Relaxed surfaces of Ta7Zr9N24 (R-3)

Miller indices refer to the conventional cell with roughly a = 14.2 Å, c = 8.6 Å. A slab's termination, or an adsorbate's site, needn't be the most stable one. Unless it was free, the lattice is the bulk crystal's, which may come from another functional.

A (40-41) slab (72 N, 21 Ta and 27 Zr atoms), relaxed in RPBE:
120
Lattice="14.1998 0 0 7.0264 12.3396 0 0 0 22.9354" pbc="T T F"
N 8.828 1.164 7.544
N 5.493 1.204 7.559
N 14.141 10.275 7.592
N 10.699 10.425 7.737
N 17.473 10.051 7.825
N 7.239 10.17 7.911
N 1.957 0.783 7.951
N 7.31 4.074 7.968
N 5.429 7.225 7.997
N 10.234 4.226 8.103
N 8.73 6.932 8.092
N 16.036 7.466 8.08
Zr 7.158 0.027 8.241
Zr 9.087 9.139 8.352
Zr 19.516 9.43 8.378
Zr 17.334 12.175 8.404
Ta 6.949 6.017 8.512
Ta 12.408 9.728 8.514
Zr 3.833 0.19 8.56
Ta 5.787 2.82 8.65
Zr 17.719 6.25 8.614
Ta 15.758 9.385 8.595
Zr 7.222 12.216 8.576
Ta 8.95 2.816 8.686
N 12.619 5.541 8.725
Zr 1.783 2.711 8.848
Ta 10.53 6.118 8.766
Zr 12.154 3.293 8.867
N 15.998 4.841 8.858
Ta 14.442 6.352 8.941
N 13.867 2.064 8.959
N 11.065 8.134 9.172
N 10.716 1.791 9.334
N 5.137 4.778 9.331
N 13.735 8.251 9.323
N 19.322 11.627 9.257
N 3.91 2.354 9.451
N 15.801 11.492 9.54
N 12.548 11.309 9.624
N 7.102 1.895 9.744
N 8.738 9.371 10.436
N 7.168 6.252 10.48
N 5.38 9.164 10.463
N 10.341 5.861 10.685
N 17.648 6.471 10.662
N 16.106 9.011 10.695
N 7.415 12.239 10.685
N 3.191 0.072 10.902
N 12.433 3.339 10.925
N 8.991 3.42 10.912
N 14.465 6.12 10.893
N 1.597 2.74 10.963
Ta 13.884 1.88 11.149
Ta 19.762 11.224 11.139
Zr 16.256 4.902 11.249
Ta 5.241 5.413 11.25
Zr 10.416 8.121 11.265
Zr 12.445 5.506 11.407
Ta 3.568 2.074 11.468
Zr 10.668 2.074 11.468
Zr 7.082 8.244 11.468
Zr 14.181 8.244 11.468
Zr 15.917 10.982 11.528
Zr 17.947 8.367 11.67
Ta 8.922 11.075 11.686
Zr 12.106 11.586 11.686
Ta 7.453 2.269 11.786
Ta 8.601 5.265 11.797
N 12.346 0.728 12.024
N 8.903 0.81 12.01
N 5.54 1.409 11.973
N 3.946 4.077 12.033
N 13.898 10.368 12.043
N 6.748 4.249 12.25
N 12.256 7.477 12.24
N 10.715 10.017 12.274
N 18.022 10.628 12.25
N 5.425 7.117 12.499
N 8.783 7.324 12.472
N 6.995 10.237 12.456
N 14.235 2.254 13.191
N 15.815 5.18 13.311
N 12.562 4.997 13.395
N 3.226 1.795 13.485
N 10.621 2.358 13.602
N 14.628 8.237 13.612
N 9.026 11.71 13.604
N 9.041 4.861 13.678
N 17.297 8.354 13.764
N 7.47 2.085 13.976
Ta 13.92 10.136 13.995
Zr 9.182 0.856 14.068
Zr 5.354 1.438 14.088
N 12.364 11.647 14.078
Ta 12.386 1.333 14.249
Ta 17.832 10.371 14.169
N 15.744 10.947 14.211
Ta 1.35 1.329 14.285
Ta 12.605 7.103 14.341
Zr 10.644 10.238 14.322
Zr 3.303 3.959 14.375
Zr 6.941 4.273 14.359
Ta 15.955 6.761 14.421
Ta 7.214 10.471 14.423
Zr 11.029 4.313 14.531
Zr 8.847 7.058 14.557
Zr 5.076 7.349 14.584
Zr 14.179 4.122 14.694
N 19.632 9.556 14.843
N 18.129 12.262 14.833
N 12.327 9.022 14.855
N 8.734 9.264 14.939
N 14.027 0.075 14.968
N 5.18 3.366 14.984
N 6.924 6.318 15.025
N 10.89 6.438 15.11
N 3.465 6.063 15.198
N 14.222 6.213 15.344
N 15.844 2.945 15.376
N 12.509 2.985 15.391

A (40-41) slab with O added as an adsorbate (72 N, 1 O, 21 Ta and 27 Zr atoms), relaxed in RPBE with the first 62 atoms held:
121
Lattice="14.1998 0 0 7.0264 12.3396 0 0 0 22.9354" pbc="T T F"
N 5.493 1.204 6.309
N 8.828 1.164 6.294
N 14.141 10.275 6.342
N 10.699 10.425 6.487
N 17.473 10.051 6.575
N 1.957 0.783 6.701
N 7.31 4.074 6.718
N 5.429 7.225 6.747
N 7.239 10.17 6.661
N 8.73 6.932 6.842
N 16.036 7.466 6.83
N 10.234 4.226 6.853
Zr 7.158 0.027 6.991
Zr 9.087 9.139 7.102
Zr 19.516 9.43 7.128
Zr 17.334 12.175 7.154
Zr 3.833 0.19 7.31
Ta 6.949 6.017 7.262
Ta 15.758 9.385 7.345
Ta 12.408 9.728 7.264
Zr 7.222 12.216 7.326
Ta 5.787 2.82 7.4
Ta 8.95 2.816 7.436
Zr 17.719 6.25 7.364
N 12.619 5.541 7.475
Ta 10.53 6.118 7.516
Zr 1.783 2.711 7.598
Zr 12.154 3.293 7.617
N 15.998 4.841 7.608
N 13.867 2.064 7.709
Ta 14.442 6.352 7.691
N 11.065 8.134 7.922
N 19.322 11.627 8.007
N 10.716 1.791 8.084
N 5.137 4.778 8.081
N 13.735 8.251 8.073
N 3.91 2.354 8.201
N 15.801 11.492 8.29
N 12.548 11.309 8.374
N 7.102 1.895 8.494
N 7.168 6.252 9.23
N 5.38 9.164 9.213
N 8.738 9.371 9.186
N 10.341 5.861 9.435
N 17.648 6.471 9.412
N 16.106 9.011 9.445
N 7.415 12.239 9.435
N 14.465 6.12 9.643
N 3.191 0.072 9.652
N 1.597 2.74 9.713
N 12.433 3.339 9.675
N 8.991 3.42 9.662
Ta 13.884 1.88 9.899
Ta 19.762 11.224 9.889
Zr 16.256 4.902 9.999
Ta 5.241 5.413 10
Zr 10.416 8.121 10.015
Ta 3.568 2.074 10.218
Zr 10.668 2.074 10.218
Zr 12.445 5.506 10.157
Zr 7.082 8.244 10.218
Zr 14.181 8.244 10.218
Zr 17.99 8.434 10.293
Zr 15.917 11.076 10.309
Zr 12.108 11.568 10.345
Ta 8.909 11.063 10.375
Ta 7.43 2.249 10.53
Ta 8.566 5.229 10.518
N 12.368 0.712 10.747
N 5.499 1.323 10.699
N 8.958 0.852 10.842
N 3.956 4.071 10.784
N 13.93 10.399 10.925
N 6.782 4.208 11.04
N 12.293 7.46 11.027
N 10.701 10.019 11.045
N 17.988 10.627 11.036
N 8.769 7.374 11.217
N 6.968 10.225 11.206
N 5.345 7.173 11.285
N 15.671 7.997 11.941
N 14.246 2.252 11.954
N 15.815 5.074 12.121
N 3.21 1.797 12.234
N 12.523 4.982 12.193
N 10.769 2.417 12.284
N 9.107 4.953 12.361
N 8.999 11.664 12.356
N 16.728 8.391 12.543
N 7.329 1.926 12.59
Zr 5.33 1.417 12.86
Ta 13.853 10.481 12.909
Zr 9.263 1.177 13.041
Ta 12.49 1.365 12.991
Zr 10.378 10.381 13.03
Ta 17.799 10.571 13
Ta 1.38 1.345 13.056
Zr 3.374 3.879 13.133
Ta 12.541 6.837 13.1
N 15.789 11.005 13.142
Ta 7.128 10.446 13.175
N 12.225 11.62 13.207
Zr 7.258 4.029 13.305
Zr 8.858 7.042 13.288
Ta 15.943 6.526 13.366
Zr 5.262 7.198 13.403
N 13.294 8.756 13.369
Zr 10.754 4.108 13.527
Zr 14.112 4.05 13.451
N 11.127 0.007 13.588
N 19.496 9.487 13.562
N 14.036 0.055 13.708
N 5.259 3.323 13.742
N 8.64 9.248 13.716
N 6.998 6.207 13.829
N 3.587 6.015 13.937
N 10.859 6.497 13.949
N 1.656 2.906 14.163
N 12.515 2.901 14.205
N 14.202 6.075 14.186
O 9.064 3.048 14.289

A (40-41) slab (72 N, 21 Ta and 27 Zr atoms), relaxed in RPBE with the first 62 atoms held:
120
Lattice="14.1998 0 0 7.0264 12.3396 0 0 0 22.9354" pbc="T T F"
N 5.493 1.204 6.309
N 8.828 1.164 6.294
N 14.141 10.275 6.342
N 10.699 10.425 6.487
N 17.473 10.051 6.575
N 1.957 0.783 6.701
N 7.31 4.074 6.718
N 5.429 7.225 6.747
N 7.239 10.17 6.661
N 8.73 6.932 6.842
N 16.036 7.466 6.83
N 10.234 4.226 6.853
Zr 7.158 0.027 6.991
Zr 9.087 9.139 7.102
Zr 19.516 9.43 7.128
Zr 17.334 12.175 7.154
Zr 3.833 0.19 7.31
Ta 6.949 6.017 7.262
Ta 15.758 9.385 7.345
Ta 12.408 9.728 7.264
Zr 7.222 12.216 7.326
Ta 5.787 2.82 7.4
Ta 8.95 2.816 7.436
Zr 17.719 6.25 7.364
N 12.619 5.541 7.475
Ta 10.53 6.118 7.516
Zr 1.783 2.711 7.598
Zr 12.154 3.293 7.617
N 15.998 4.841 7.608
N 13.867 2.064 7.709
Ta 14.442 6.352 7.691
N 11.065 8.134 7.922
N 19.322 11.627 8.007
N 10.716 1.791 8.084
N 5.137 4.778 8.081
N 13.735 8.251 8.073
N 3.91 2.354 8.201
N 15.801 11.492 8.29
N 12.548 11.309 8.374
N 7.102 1.895 8.494
N 7.168 6.252 9.23
N 5.38 9.164 9.213
N 8.738 9.371 9.186
N 10.341 5.861 9.435
N 17.648 6.471 9.412
N 16.106 9.011 9.445
N 7.415 12.239 9.435
N 14.465 6.12 9.643
N 3.191 0.072 9.652
N 1.597 2.74 9.713
N 12.433 3.339 9.675
N 8.991 3.42 9.662
Ta 13.884 1.88 9.899
Ta 19.762 11.224 9.889
Zr 16.256 4.902 9.999
Ta 5.241 5.413 10
Zr 10.416 8.121 10.015
Ta 3.568 2.074 10.218
Zr 10.668 2.074 10.218
Zr 12.445 5.506 10.157
Zr 7.082 8.244 10.218
Zr 14.181 8.244 10.218
Zr 17.957 8.395 10.347
Zr 15.899 10.978 10.275
Ta 8.922 11.064 10.423
Zr 12.101 11.596 10.361
Ta 7.455 2.264 10.504
Ta 8.595 5.266 10.537
N 5.536 1.381 10.724
N 12.351 0.727 10.783
N 8.887 0.813 10.761
N 3.947 4.072 10.797
N 13.859 10.362 10.874
N 6.742 4.24 10.998
N 12.31 7.462 11.049
N 10.724 10.011 11.023
N 18 10.635 11.001
N 8.783 7.325 11.232
N 6.992 10.229 11.207
N 5.375 7.153 11.271
N 14.228 2.251 11.958
N 15.785 5.077 12.081
N 15.484 8.267 12.075
N 3.217 1.787 12.242
N 12.498 4.968 12.165
N 10.624 2.347 12.342
N 9.021 4.861 12.43
N 9.039 11.629 12.39
N 16.847 8.479 12.46
N 7.458 2.089 12.739
Zr 9.156 0.864 12.823
Zr 5.343 1.471 12.844
Ta 13.796 10.385 12.828
Ta 17.819 10.438 12.95
Ta 1.353 1.312 13.04
Ta 12.392 1.318 12.995
Zr 10.55 10.221 13.048
N 15.712 11.017 13.042
N 12.331 11.692 13.01
Zr 3.303 3.911 13.113
Zr 6.947 4.239 13.096
Ta 12.501 6.995 13.135
Ta 15.939 6.632 13.205
Ta 7.231 10.467 13.156
Zr 10.985 4.24 13.29
Zr 8.83 7.024 13.312
Zr 14.146 4.054 13.436
Zr 5.158 7.272 13.369
N 12.556 8.984 13.473
N 19.545 9.51 13.527
N 18.113 12.27 13.588
N 14.019 0.048 13.706
N 5.18 3.355 13.748
N 8.73 9.215 13.706
N 6.921 6.292 13.823
N 3.53 6.036 13.898
N 10.846 6.415 13.933
N 15.809 2.904 14.147
N 14.176 6.232 14.057
N 12.491 2.948 14.162
